Relaxed structures from a DFT study of these cases:
- a 2-atom Ru cluster on bare MgO(100)
- a single Ru adatom on bare MgO(100)
- a 3-atom Ru cluster on bare MgO(100)
- a 4-atom Ru cluster on bare MgO(100)
- a 5-atom Ru cluster on bare MgO(100)
- a 6-atom Ru cluster on bare MgO(100)

They can include metastable forms and reference structures, such as a clean host or a free molecule. Learned potentials proposed many of the starting structures, and made any amorphous part.

A slab (Mg48O48Ru4, net moment 8 μB), relaxed in r2SCAN+rVV10 with the first 32 atoms held:
100
Lattice="11.8655 0 0 0 11.8655 0 0 0 22.7" pbc="T T F"
O 1.465 1.476 2
O 4.431 1.476 2
O 7.398 1.476 2
O 10.364 1.476 2
Mg 2.948 2.96 2.04
Mg 5.915 2.96 2.04
Mg 8.881 2.96 2.04
Mg 11.847 2.96 2.04
O 1.465 4.443 2
O 4.431 4.443 2
O 7.398 4.443 2
O 10.364 4.443 2
Mg 2.948 5.926 2.04
Mg 5.915 5.926 2.04
Mg 8.881 5.926 2.04
Mg 11.847 5.926 2.04
O 1.465 7.409 2
O 4.431 7.409 2
O 7.398 7.409 2
O 10.364 7.409 2
Mg 2.948 8.892 2.04
Mg 5.915 8.892 2.04
Mg 8.881 8.892 2.04
Mg 11.847 8.892 2.04
O 1.465 10.376 2
O 4.431 10.376 2
O 7.398 10.376 2
O 10.364 10.376 2
Mg 2.948 11.859 2.04
Mg 5.915 11.859 2.04
Mg 8.881 11.859 2.04
Mg 11.847 11.859 2.04
Mg 1.463 1.475 4.12
Mg 4.431 1.476 4.129
Mg 7.401 1.471 4.118
Mg 10.366 1.474 4.119
O 2.955 2.967 4.136
O 5.901 2.967 4.13
O 8.889 2.952 4.107
O 11.851 2.958 4.118
Mg 1.465 4.443 4.13
Mg 4.423 4.435 4.104
Mg 7.407 4.434 4.111
Mg 10.369 4.439 4.118
O 2.955 5.912 4.131
O 5.915 5.926 4.129
O 8.874 5.94 4.131
O 11.847 5.926 4.119
Mg 1.46 7.413 4.118
Mg 4.422 7.418 4.111
Mg 7.406 7.417 4.104
Mg 10.364 7.409 4.129
O 2.94 8.9 4.107
O 5.929 8.885 4.131
O 8.874 8.885 4.136
O 11.843 8.894 4.118
Mg 1.463 10.378 4.119
Mg 4.428 10.38 4.118
Mg 7.398 10.376 4.129
Mg 10.366 10.377 4.12
O 2.946 11.863 4.118
O 5.915 11.859 4.119
O 8.883 11.854 4.118
O 11.847 11.859 4.117
O 4.412 7.428 6.149
O 1.459 1.471 6.237
O 4.435 1.475 6.234
O 7.41 1.463 6.228
O 10.367 1.474 6.233
Mg 2.913 2.925 6.232
Mg 5.968 2.915 6.232
Mg 8.89 2.95 6.201
Mg 11.844 2.958 6.206
O 1.464 4.446 6.234
O 7.417 4.424 6.15
O 10.377 4.431 6.228
Mg 5.915 5.926 6.169
Mg 8.925 5.872 6.232
Mg 11.847 5.926 6.209
Mg 2.904 5.98 6.233
O 1.452 7.422 6.228
O 10.365 7.406 6.235
Mg 2.939 8.902 6.201
Mg 5.86 8.937 6.233
Mg 8.916 8.927 6.233
Mg 11.85 8.894 6.207
O 1.462 10.378 6.233
O 4.419 10.389 6.228
O 7.395 10.377 6.234
O 10.37 10.381 6.238
Mg 2.947 11.856 6.206
Mg 5.915 11.859 6.209
Mg 8.883 11.862 6.207
Mg 11.848 11.859 6.205
O 4.394 4.405 6.364
O 7.436 7.447 6.364
Ru 4.884 4.9 8.373
Ru 6.939 6.956 8.373
Ru 6.785 5.055 9.775
Ru 5.023 6.817 9.753

A slab (Mg48O48Ru4, net moment 6 μB), relaxed in r2SCAN+rVV10 with the first 32 atoms held:
100
Lattice="11.8655 0 0 0 11.8655 0 0 0 22.7" pbc="T T F"
O 1.465 1.476 2
O 4.431 1.476 2
O 7.398 1.476 2
O 10.364 1.476 2
Mg 2.948 2.96 2.04
Mg 5.915 2.96 2.04
Mg 8.881 2.96 2.04
Mg 11.847 2.96 2.04
O 1.465 4.443 2
O 4.431 4.443 2
O 7.398 4.443 2
O 10.364 4.443 2
Mg 2.948 5.926 2.04
Mg 5.915 5.926 2.04
Mg 8.881 5.926 2.04
Mg 11.847 5.926 2.04
O 1.465 7.409 2
O 4.431 7.409 2
O 7.398 7.409 2
O 10.364 7.409 2
Mg 2.948 8.892 2.04
Mg 5.915 8.892 2.04
Mg 8.881 8.892 2.04
Mg 11.847 8.892 2.04
O 1.465 10.376 2
O 4.431 10.376 2
O 7.398 10.376 2
O 10.364 10.376 2
Mg 2.948 11.859 2.04
Mg 5.915 11.859 2.04
Mg 8.881 11.859 2.04
Mg 11.847 11.859 2.04
Mg 1.48 1.491 4.107
Mg 4.436 1.479 4.123
Mg 7.393 1.48 4.124
Mg 10.345 1.495 4.109
O 11.848 2.948 4.139
O 2.946 2.958 4.124
O 5.913 2.963 4.114
O 8.878 2.962 4.12
Mg 1.467 4.447 4.124
Mg 4.435 4.447 4.117
Mg 7.394 4.447 4.117
Mg 10.36 4.448 4.125
O 2.952 5.925 4.114
O 5.915 5.926 4.114
O 8.877 5.927 4.114
O 11.847 5.926 4.115
Mg 1.469 7.405 4.125
Mg 4.435 7.405 4.117
Mg 7.394 7.405 4.117
Mg 10.362 7.405 4.124
O 2.951 8.89 4.12
O 5.916 8.889 4.114
O 8.883 8.894 4.124
O 11.847 8.904 4.139
Mg 1.484 10.357 4.109
Mg 4.436 10.372 4.124
Mg 7.393 10.373 4.124
Mg 10.349 10.36 4.108
O 2.937 11.859 4.14
O 5.915 11.859 4.115
O 8.893 11.858 4.139
O 11.847 11.859 4.138
Mg 11.846 11.858 6.132
O 4.444 1.487 6.223
O 7.379 1.486 6.223
O 10.307 1.534 6.227
Mg 2.989 3.001 6.223
Mg 5.914 2.963 6.207
Mg 8.84 3.001 6.228
O 1.475 4.455 6.223
O 4.439 4.451 6.23
O 7.389 4.451 6.231
O 10.355 4.462 6.223
Mg 2.952 5.925 6.208
Mg 5.914 5.926 6.206
Mg 8.877 5.927 6.208
Mg 11.847 5.926 6.211
O 1.474 7.39 6.223
O 4.44 7.401 6.231
O 7.39 7.401 6.23
O 10.354 7.397 6.223
Mg 2.989 8.851 6.228
Mg 5.915 8.889 6.208
Mg 8.84 8.851 6.223
O 1.522 10.318 6.227
O 4.451 10.366 6.223
O 7.385 10.365 6.223
Mg 5.915 11.859 6.211
O 1.502 1.514 6.252
Mg 11.845 3.047 6.264
Mg 11.849 8.806 6.264
O 10.327 10.338 6.251
Mg 3.035 11.857 6.264
Mg 8.794 11.86 6.264
Ru 10.718 1.122 8.292
Ru 1.154 1.166 8.349
Ru 1.111 10.729 8.292
Ru 10.674 10.685 8.351

A slab (Mg48O48Ru4, net moment 10 μB), relaxed in r2SCAN+rVV10 with the first 32 atoms held:
100
Lattice="11.8655 0 0 0 11.8655 0 0 0 22.7" pbc="T T F"
O 1.465 1.476 2
O 4.431 1.476 2
O 7.398 1.476 2
O 10.364 1.476 2
Mg 2.948 2.96 2.04
Mg 5.915 2.96 2.04
Mg 8.881 2.96 2.04
Mg 11.847 2.96 2.04
O 1.465 4.443 2
O 4.431 4.443 2
O 7.398 4.443 2
O 10.364 4.443 2
Mg 2.948 5.926 2.04
Mg 5.915 5.926 2.04
Mg 8.881 5.926 2.04
Mg 11.847 5.926 2.04
O 1.465 7.409 2
O 4.431 7.409 2
O 7.398 7.409 2
O 10.364 7.409 2
Mg 2.948 8.892 2.04
Mg 5.915 8.892 2.04
Mg 8.881 8.892 2.04
Mg 11.847 8.892 2.04
O 1.465 10.376 2
O 4.431 10.376 2
O 7.398 10.376 2
O 10.364 10.376 2
Mg 2.948 11.859 2.04
Mg 5.915 11.859 2.04
Mg 8.881 11.859 2.04
Mg 11.847 11.859 2.04
Mg 1.464 1.47 4.124
Mg 4.431 1.476 4.128
Mg 7.397 1.475 4.119
Mg 10.355 1.467 4.111
O 5.904 2.968 4.133
O 8.873 2.956 4.114
O 11.841 2.953 4.116
Mg 1.451 4.429 4.12
Mg 4.437 4.435 4.113
Mg 7.396 4.444 4.125
Mg 10.358 4.442 4.125
O 2.941 5.92 4.14
O 5.909 5.919 4.124
O 8.881 5.928 4.116
Mg 1.458 7.415 4.111
Mg 4.453 7.431 4.103
Mg 7.405 7.414 4.117
Mg 10.364 7.409 4.129
O 2.941 8.887 4.124
O 5.928 8.905 4.102
O 8.887 8.895 4.115
O 11.856 8.882 4.134
Mg 1.467 10.374 4.125
Mg 4.436 10.383 4.116
Mg 7.402 10.38 4.115
Mg 10.363 10.374 4.119
O 2.95 11.858 4.116
O 5.917 11.864 4.115
O 8.879 11.856 4.114
O 11.844 11.851 4.114
O 2.951 2.973 4.151
O 11.861 5.93 4.151
O 4.474 7.453 6.146
O 1.45 1.444 6.215
O 4.442 1.469 6.229
O 7.399 1.474 6.236
O 10.345 1.457 6.223
Mg 5.945 2.936 6.23
Mg 11.781 2.893 6.2
Mg 8.869 2.958 6.205
O 1.396 4.375 6.219
O 7.391 4.446 6.231
O 10.332 4.428 6.215
Mg 8.871 5.925 6.209
Mg 3.028 6.007 6.154
Mg 5.962 5.976 6.234
O 7.414 7.422 6.228
O 10.357 7.42 6.23
Mg 2.998 8.939 6.234
Mg 5.931 8.909 6.194
Mg 8.881 8.896 6.205
Mg 11.825 8.922 6.231
O 1.468 10.368 6.231
O 4.444 10.392 6.228
O 7.402 10.38 6.231
O 10.362 10.377 6.236
Mg 2.947 11.849 6.208
Mg 11.845 11.847 6.205
Mg 5.918 11.858 6.205
Mg 8.877 11.855 6.203
Mg 2.944 2.868 6.292
O 4.455 4.461 6.319
Mg 11.757 5.923 6.293
O 1.484 7.433 6.324
Ru 1.48 4.459 8.315
Ru 3.911 4.804 8.414
Ru 1.83 6.884 8.419
Ru 2.534 5.499 10.273

A slab (Mg48O48Ru4, net moment 8 μB), relaxed in r2SCAN+rVV10 with the first 32 atoms held:
100
Lattice="11.8655 0 0 0 11.8655 0 0 0 22.7" pbc="T T F"
O 1.465 1.476 2
O 4.431 1.476 2
O 7.398 1.476 2
O 10.364 1.476 2
Mg 2.948 2.96 2.04
Mg 5.915 2.96 2.04
Mg 8.881 2.96 2.04
Mg 11.847 2.96 2.04
O 1.465 4.443 2
O 4.431 4.443 2
O 7.398 4.443 2
O 10.364 4.443 2
Mg 2.948 5.926 2.04
Mg 5.915 5.926 2.04
Mg 8.881 5.926 2.04
Mg 11.847 5.926 2.04
O 1.465 7.409 2
O 4.431 7.409 2
O 7.398 7.409 2
O 10.364 7.409 2
Mg 2.948 8.892 2.04
Mg 5.915 8.892 2.04
Mg 8.881 8.892 2.04
Mg 11.847 8.892 2.04
O 1.465 10.376 2
O 4.431 10.376 2
O 7.398 10.376 2
O 10.364 10.376 2
Mg 2.948 11.859 2.04
Mg 5.915 11.859 2.04
Mg 8.881 11.859 2.04
Mg 11.847 11.859 2.04
Mg 1.46 1.484 4.123
Mg 4.436 1.484 4.122
Mg 7.404 1.482 4.117
Mg 10.361 1.481 4.117
O 2.948 2.958 4.117
O 5.918 2.961 4.115
O 8.881 2.96 4.114
O 11.845 2.959 4.115
Mg 1.463 4.443 4.121
Mg 4.431 4.444 4.123
Mg 7.402 4.442 4.117
Mg 10.362 4.442 4.117
O 2.952 5.929 4.122
O 5.916 5.926 4.12
O 8.88 5.923 4.114
O 11.841 5.92 4.112
Mg 1.448 7.39 4.105
Mg 4.444 7.393 4.111
Mg 7.403 7.406 4.124
Mg 10.361 7.406 4.122
O 2.951 8.903 4.14
O 5.903 8.895 4.142
O 8.88 8.892 4.117
O 11.856 8.899 4.134
Mg 1.452 10.384 4.111
Mg 4.442 10.383 4.11
Mg 7.401 10.375 4.127
Mg 10.364 10.374 4.128
O 2.948 11.847 4.146
O 5.911 11.857 4.127
O 8.882 11.862 4.117
O 11.851 11.858 4.127
Mg 5.967 0.043 6.219
Mg 11.8 0.035 6.223
Mg 2.948 0.094 6.242
O 1.456 1.497 6.228
O 4.443 1.496 6.225
O 7.409 1.488 6.232
O 10.356 1.486 6.233
Mg 2.948 2.974 6.21
Mg 5.918 2.968 6.206
Mg 8.883 2.964 6.205
Mg 11.844 2.969 6.207
O 1.459 4.434 6.228
O 4.436 4.438 6.231
O 7.403 4.438 6.232
O 10.361 4.439 6.231
Mg 5.941 5.896 6.218
Mg 8.884 5.921 6.208
Mg 11.83 5.906 6.218
O 1.441 7.371 6.174
O 4.447 7.371 6.235
O 7.412 7.396 6.224
O 10.351 7.397 6.224
Mg 2.923 8.789 6.157
Mg 8.886 8.892 6.212
O 7.41 10.384 6.225
O 10.356 10.379 6.231
Mg 8.884 11.859 6.207
Mg 2.935 5.877 6.254
Mg 5.994 8.87 6.269
Mg 11.788 8.856 6.266
O 1.413 10.434 6.273
O 4.474 10.428 6.263
Ru 1.877 10.022 8.272
Ru 4.175 10.084 8.275
Ru 4.224 7.774 8.576
Ru 1.877 7.771 8.719

A slab (Mg48O48Ru4, net moment 4 μB), relaxed in PBEsol with the first 32 atoms held:
100
Lattice="11.8655 0 0 0 11.8655 0 0 0 22.7" pbc="T T F"
O 1.465 1.476 2
O 4.431 1.476 2
O 7.398 1.476 2
O 10.364 1.476 2
Mg 2.948 2.96 2.04
Mg 5.915 2.96 2.04
Mg 8.881 2.96 2.04
Mg 11.847 2.96 2.04
O 1.465 4.443 2
O 4.431 4.443 2
O 7.398 4.443 2
O 10.364 4.443 2
Mg 2.948 5.926 2.04
Mg 5.915 5.926 2.04
Mg 8.881 5.926 2.04
Mg 11.847 5.926 2.04
O 1.465 7.409 2
O 4.431 7.409 2
O 7.398 7.409 2
O 10.364 7.409 2
Mg 2.948 8.892 2.04
Mg 5.915 8.892 2.04
Mg 8.881 8.892 2.04
Mg 11.847 8.892 2.04
O 1.465 10.376 2
O 4.431 10.376 2
O 7.398 10.376 2
O 10.364 10.376 2
Mg 2.948 11.859 2.04
Mg 5.915 11.859 2.04
Mg 8.881 11.859 2.04
Mg 11.847 11.859 2.04
Mg 1.483 1.494 4.12
Mg 4.435 1.48 4.139
Mg 7.393 1.48 4.139
Mg 10.346 1.494 4.12
O 2.948 2.96 4.136
O 5.915 2.964 4.127
O 8.88 2.96 4.136
Mg 1.469 4.447 4.139
Mg 4.435 4.446 4.131
Mg 7.394 4.447 4.131
Mg 10.36 4.448 4.139
O 2.952 5.926 4.127
O 5.915 5.926 4.127
O 8.877 5.926 4.127
O 11.847 5.926 4.128
Mg 1.469 7.404 4.139
Mg 4.435 7.405 4.131
Mg 7.394 7.406 4.132
Mg 10.36 7.405 4.14
O 2.949 8.892 4.136
O 5.915 8.888 4.127
O 8.881 8.892 4.136
Mg 1.483 10.358 4.119
Mg 4.436 10.372 4.138
Mg 7.394 10.372 4.139
Mg 10.346 10.358 4.12
O 5.915 11.859 4.128
O 11.847 2.946 4.155
O 11.848 8.906 4.155
O 2.935 11.858 4.155
O 8.894 11.859 4.155
O 11.847 11.859 4.152
Mg 5.914 2.965 6.232
Mg 2.953 5.926 6.232
Mg 5.915 5.926 6.231
Mg 8.876 5.926 6.233
Mg 11.847 5.926 6.235
Mg 5.915 8.887 6.232
Mg 5.915 11.859 6.235
Mg 11.847 11.859 6.153
O 1.517 1.528 6.272
O 4.45 1.487 6.252
O 7.38 1.487 6.252
O 10.312 1.528 6.274
Mg 2.99 3.001 6.263
Mg 8.838 3.003 6.26
Mg 11.848 3.053 6.292
O 1.475 4.461 6.252
O 4.44 4.452 6.261
O 7.388 4.452 6.261
O 10.353 4.461 6.252
O 1.476 7.391 6.252
O 4.441 7.4 6.26
O 7.389 7.4 6.261
O 10.354 7.391 6.252
Mg 2.991 8.849 6.26
Mg 11.847 8.799 6.292
Mg 8.839 8.851 6.263
O 1.517 10.323 6.274
O 10.312 10.324 6.272
O 4.449 10.365 6.252
O 7.379 10.365 6.252
Mg 3.041 11.859 6.292
Mg 8.788 11.858 6.293
Ru 1.112 1.124 8.334
Ru 10.717 1.124 8.33
Ru 1.112 10.729 8.332
Ru 10.717 10.729 8.334

A slab (Mg48O48Ru4, net moment 4 μB), relaxed in rev-vdW-DF2 with the first 32 atoms held:
100
Lattice="11.8655 0 0 0 11.8655 0 0 0 22.7" pbc="T T F"
O 1.465 1.476 2
O 4.431 1.476 2
O 7.398 1.476 2
O 10.364 1.476 2
Mg 2.948 2.96 2.04
Mg 5.915 2.96 2.04
Mg 8.881 2.96 2.04
Mg 11.847 2.96 2.04
O 1.465 4.443 2
O 4.431 4.443 2
O 7.398 4.443 2
O 10.364 4.443 2
Mg 2.948 5.926 2.04
Mg 5.915 5.926 2.04
Mg 8.881 5.926 2.04
Mg 11.847 5.926 2.04
O 1.465 7.409 2
O 4.431 7.409 2
O 7.398 7.409 2
O 10.364 7.409 2
Mg 2.948 8.892 2.04
Mg 5.915 8.892 2.04
Mg 8.881 8.892 2.04
Mg 11.847 8.892 2.04
O 1.465 10.376 2
O 4.431 10.376 2
O 7.398 10.376 2
O 10.364 10.376 2
Mg 2.948 11.859 2.04
Mg 5.915 11.859 2.04
Mg 8.881 11.859 2.04
Mg 11.847 11.859 2.04
Mg 1.481 1.492 4.136
Mg 10.348 1.492 4.137
O 5.915 2.963 4.144
Mg 4.434 4.446 4.147
Mg 7.394 4.447 4.147
O 2.952 5.926 4.144
O 5.915 5.926 4.144
O 8.877 5.926 4.144
O 11.847 5.926 4.145
Mg 4.435 7.405 4.147
Mg 7.395 7.406 4.148
O 5.915 8.889 4.144
Mg 1.481 10.36 4.137
Mg 10.348 10.36 4.137
O 5.915 11.859 4.145
Mg 4.435 1.48 4.155
Mg 7.393 1.48 4.154
O 11.847 2.947 4.17
O 2.948 2.959 4.152
O 8.881 2.96 4.152
Mg 1.469 4.447 4.155
Mg 10.36 4.447 4.155
Mg 1.469 7.405 4.155
Mg 10.36 7.405 4.155
O 2.948 8.892 4.152
O 8.881 8.893 4.152
O 11.848 8.905 4.17
Mg 4.436 10.372 4.154
Mg 7.394 10.372 4.155
O 2.935 11.858 4.17
O 8.894 11.859 4.17
O 11.847 11.859 4.174
Mg 11.847 11.859 6.198
O 1.51 1.521 6.305
O 4.447 1.486 6.281
O 7.383 1.486 6.281
O 10.318 1.522 6.308
Mg 2.987 2.999 6.295
Mg 5.914 2.964 6.27
Mg 8.841 3 6.293
Mg 11.848 3.046 6.321
O 1.474 4.458 6.281
O 4.439 4.451 6.29
O 7.389 4.451 6.29
O 10.355 4.458 6.281
Mg 2.953 5.926 6.27
Mg 5.915 5.926 6.269
Mg 8.877 5.926 6.27
Mg 11.847 5.926 6.272
O 1.474 7.394 6.281
O 4.44 7.401 6.289
O 7.39 7.401 6.29
O 10.355 7.394 6.281
Mg 11.847 8.806 6.321
Mg 2.989 8.852 6.293
Mg 5.915 8.888 6.27
Mg 8.842 8.854 6.295
O 1.511 10.329 6.308
O 10.319 10.33 6.305
O 4.447 10.366 6.281
O 7.382 10.366 6.281
Mg 3.034 11.859 6.321
Mg 5.915 11.859 6.272
Mg 8.795 11.858 6.321
Ru 1.121 1.133 8.413
Ru 10.708 1.133 8.412
Ru 1.121 10.72 8.413
Ru 10.708 10.72 8.414

A slab (Mg48O48Ru4, net moment 8 μB), relaxed in PBEsol with the first 32 atoms held:
100
Lattice="11.8655 0 0 0 11.8655 0 0 0 22.7" pbc="T T F"
O 1.465 1.476 2
O 4.431 1.476 2
O 7.398 1.476 2
O 10.364 1.476 2
Mg 2.948 2.96 2.04
Mg 5.915 2.96 2.04
Mg 8.881 2.96 2.04
Mg 11.847 2.96 2.04
O 1.465 4.443 2
O 4.431 4.443 2
O 7.398 4.443 2
O 10.364 4.443 2
Mg 2.948 5.926 2.04
Mg 5.915 5.926 2.04
Mg 8.881 5.926 2.04
Mg 11.847 5.926 2.04
O 1.465 7.409 2
O 4.431 7.409 2
O 7.398 7.409 2
O 10.364 7.409 2
Mg 2.948 8.892 2.04
Mg 5.915 8.892 2.04
Mg 8.881 8.892 2.04
Mg 11.847 8.892 2.04
O 1.465 10.376 2
O 4.431 10.376 2
O 7.398 10.376 2
O 10.364 10.376 2
Mg 2.948 11.859 2.04
Mg 5.915 11.859 2.04
Mg 8.881 11.859 2.04
Mg 11.847 11.859 2.04
Mg 1.468 1.47 4.139
Mg 4.43 1.476 4.144
Mg 7.396 1.475 4.134
Mg 10.355 1.465 4.122
O 5.908 2.967 4.146
O 8.877 2.958 4.13
O 11.841 2.954 4.127
Mg 1.458 4.434 4.133
Mg 4.434 4.433 4.132
Mg 7.399 4.441 4.137
Mg 10.362 4.444 4.138
O 5.91 5.917 4.134
O 8.881 5.926 4.13
Mg 1.459 7.416 4.131
Mg 4.444 7.428 4.123
Mg 7.405 7.416 4.127
Mg 10.363 7.414 4.139
O 2.942 8.887 4.139
O 5.925 8.902 4.116
O 8.883 8.896 4.125
O 11.851 8.887 4.143
Mg 1.465 10.373 4.14
Mg 4.434 10.38 4.131
Mg 7.4 10.38 4.127
Mg 10.364 10.374 4.132
O 2.95 11.858 4.129
O 5.917 11.863 4.128
O 8.878 11.857 4.127
O 11.844 11.854 4.128
O 2.952 2.974 4.169
O 2.945 5.918 4.169
O 11.857 5.929 4.159
O 1.449 1.445 6.244
Mg 11.789 2.885 6.205
Mg 8.872 2.956 6.23
O 1.384 4.377 6.241
Mg 8.872 5.928 6.232
Mg 3.025 6.004 6.23
Mg 5.961 5.97 6.223
O 4.48 7.448 6.189
O 10.343 7.424 6.249
Mg 5.929 8.909 6.217
Mg 8.878 8.898 6.226
Mg 2.947 11.846 6.232
Mg 11.845 11.845 6.229
Mg 5.918 11.856 6.229
Mg 8.877 11.854 6.226
O 4.443 1.461 6.257
O 7.401 1.472 6.266
O 10.345 1.458 6.253
Mg 2.949 2.869 6.339
Mg 5.943 2.933 6.256
O 7.399 4.448 6.265
O 10.344 4.428 6.265
Mg 11.759 5.949 6.299
O 1.453 7.449 6.315
O 7.41 7.42 6.255
Mg 2.988 8.938 6.271
Mg 11.822 8.925 6.266
O 1.467 10.375 6.261
O 4.443 10.389 6.258
O 7.4 10.379 6.259
O 10.358 10.381 6.265
O 4.496 4.442 6.37
Ru 1.44 4.504 8.319
Ru 3.765 4.778 8.44
Ru 1.752 6.931 8.419
Ru 2.377 5.549 10.261

A slab (Mg48O48Ru4, net moment 8 μB), relaxed in rev-vdW-DF2 with the first 32 atoms held:
100
Lattice="11.8655 0 0 0 11.8655 0 0 0 22.7" pbc="T T F"
O 1.465 1.476 2
O 4.431 1.476 2
O 7.398 1.476 2
O 10.364 1.476 2
Mg 2.948 2.96 2.04
Mg 5.915 2.96 2.04
Mg 8.881 2.96 2.04
Mg 11.847 2.96 2.04
O 1.465 4.443 2
O 4.431 4.443 2
O 7.398 4.443 2
O 10.364 4.443 2
Mg 2.948 5.926 2.04
Mg 5.915 5.926 2.04
Mg 8.881 5.926 2.04
Mg 11.847 5.926 2.04
O 1.465 7.409 2
O 4.431 7.409 2
O 7.398 7.409 2
O 10.364 7.409 2
Mg 2.948 8.892 2.04
Mg 5.915 8.892 2.04
Mg 8.881 8.892 2.04
Mg 11.847 8.892 2.04
O 1.465 10.376 2
O 4.431 10.376 2
O 7.398 10.376 2
O 10.364 10.376 2
Mg 2.948 11.859 2.04
Mg 5.915 11.859 2.04
Mg 8.881 11.859 2.04
Mg 11.847 11.859 2.04
Mg 7.396 1.475 4.149
Mg 10.355 1.466 4.139
O 8.878 2.958 4.147
O 11.843 2.956 4.144
Mg 1.459 4.436 4.149
Mg 4.434 4.435 4.149
O 8.881 5.926 4.147
Mg 1.459 7.414 4.146
Mg 4.442 7.423 4.141
Mg 7.404 7.415 4.143
O 5.924 8.901 4.133
O 8.883 8.896 4.143
Mg 4.435 10.38 4.146
Mg 7.4 10.379 4.144
Mg 10.363 10.374 4.149
O 2.95 11.858 4.144
O 5.918 11.862 4.144
O 8.879 11.857 4.144
O 11.843 11.855 4.143
Mg 1.468 1.471 4.152
Mg 4.432 1.476 4.159
O 2.951 2.973 4.181
O 5.91 2.965 4.161
Mg 7.398 4.441 4.152
Mg 10.361 4.444 4.154
O 2.943 5.919 4.184
O 5.911 5.918 4.151
O 11.858 5.929 4.176
Mg 10.363 7.413 4.156
O 2.941 8.886 4.156
O 11.852 8.886 4.16
Mg 1.464 10.374 4.154
Mg 11.792 2.893 6.237
O 4.472 7.444 6.219
O 1.451 1.452 6.272
O 4.442 1.462 6.285
O 7.401 1.473 6.296
O 10.348 1.461 6.281
Mg 5.941 2.935 6.292
Mg 8.872 2.957 6.267
O 1.398 4.387 6.28
O 7.399 4.447 6.295
O 10.348 4.43 6.292
Mg 8.873 5.928 6.269
Mg 11.767 5.947 6.332
Mg 3.016 5.994 6.272
Mg 5.957 5.965 6.26
O 7.409 7.419 6.286
O 10.346 7.422 6.279
Mg 2.986 8.934 6.292
Mg 5.927 8.907 6.255
Mg 8.878 8.897 6.264
Mg 11.823 8.923 6.298
O 1.466 10.375 6.284
O 4.442 10.387 6.285
O 7.4 10.378 6.289
O 10.358 10.38 6.294
Mg 2.948 11.848 6.268
Mg 11.846 11.847 6.265
Mg 5.917 11.856 6.266
Mg 8.877 11.855 6.264
Mg 2.954 2.877 6.358
O 4.485 4.436 6.377
O 1.454 7.444 6.357
Ru 1.453 4.502 8.398
Ru 3.822 4.773 8.51
Ru 1.769 6.934 8.501
Ru 2.434 5.512 10.348

A slab (Mg48O48Ru5, net moment 8 μB), relaxed in r2SCAN+rVV10 with the first 32 atoms held:
101
Lattice="11.8655 0 0 0 11.8655 0 0 0 22.7" pbc="T T F"
O 1.465 1.476 2
O 4.431 1.476 2
O 7.398 1.476 2
O 10.364 1.476 2
Mg 2.948 2.96 2.04
Mg 5.915 2.96 2.04
Mg 8.881 2.96 2.04
Mg 11.847 2.96 2.04
O 1.465 4.443 2
O 4.431 4.443 2
O 7.398 4.443 2
O 10.364 4.443 2
Mg 2.948 5.926 2.04
Mg 5.915 5.926 2.04
Mg 8.881 5.926 2.04
Mg 11.847 5.926 2.04
O 1.465 7.409 2
O 4.431 7.409 2
O 7.398 7.409 2
O 10.364 7.409 2
Mg 2.948 8.892 2.04
Mg 5.915 8.892 2.04
Mg 8.881 8.892 2.04
Mg 11.847 8.892 2.04
O 1.465 10.376 2
O 4.431 10.376 2
O 7.398 10.376 2
O 10.364 10.376 2
Mg 2.948 11.859 2.04
Mg 5.915 11.859 2.04
Mg 8.881 11.859 2.04
Mg 11.847 11.859 2.04
Mg 1.48 1.493 4.112
Mg 4.435 1.479 4.123
Mg 7.394 1.479 4.124
Mg 10.348 1.493 4.112
O 11.847 2.949 4.138
O 2.95 2.962 4.12
O 5.915 2.963 4.114
O 8.879 2.961 4.12
Mg 1.468 4.447 4.123
Mg 4.435 4.447 4.116
Mg 7.394 4.447 4.116
Mg 10.361 4.447 4.123
O 2.952 5.926 4.114
O 5.915 5.926 4.114
O 8.877 5.926 4.114
O 11.847 5.926 4.115
Mg 1.468 7.405 4.123
Mg 4.435 7.406 4.116
Mg 7.394 7.405 4.116
Mg 10.361 7.405 4.123
O 2.95 8.891 4.12
O 5.915 8.889 4.114
O 8.88 8.891 4.12
O 11.847 8.902 4.138
Mg 1.48 10.359 4.112
Mg 4.435 10.373 4.123
Mg 7.394 10.373 4.123
Mg 10.348 10.359 4.112
O 2.938 11.858 4.138
O 5.915 11.859 4.116
O 8.891 11.858 4.138
O 11.847 11.858 4.145
O 1.518 1.524 6.233
O 4.446 1.486 6.225
O 7.383 1.486 6.225
O 10.311 1.524 6.233
Mg 2.986 3.001 6.222
Mg 5.915 2.963 6.206
Mg 8.843 3.001 6.222
O 1.475 4.46 6.222
O 4.439 4.451 6.231
O 7.39 4.451 6.231
O 10.354 4.46 6.222
Mg 2.951 5.926 6.205
Mg 5.915 5.926 6.204
Mg 8.878 5.926 6.205
Mg 11.847 5.925 6.208
O 1.475 7.393 6.223
O 4.439 7.401 6.231
O 7.39 7.401 6.231
O 10.354 7.393 6.223
Mg 2.988 8.852 6.222
Mg 5.915 8.889 6.206
Mg 8.841 8.852 6.222
O 1.514 10.328 6.236
O 10.315 10.328 6.236
O 4.446 10.366 6.223
O 7.383 10.366 6.223
Mg 5.915 11.859 6.21
Mg 11.848 11.858 6.151
Mg 11.847 3.044 6.264
Mg 11.847 8.806 6.262
Mg 3.028 11.859 6.258
Mg 8.801 11.859 6.258
Ru 1.119 1.178 8.35
Ru 10.71 1.177 8.35
Ru 1.138 10.661 8.357
Ru 10.691 10.661 8.358
Ru 11.848 11.79 10.295
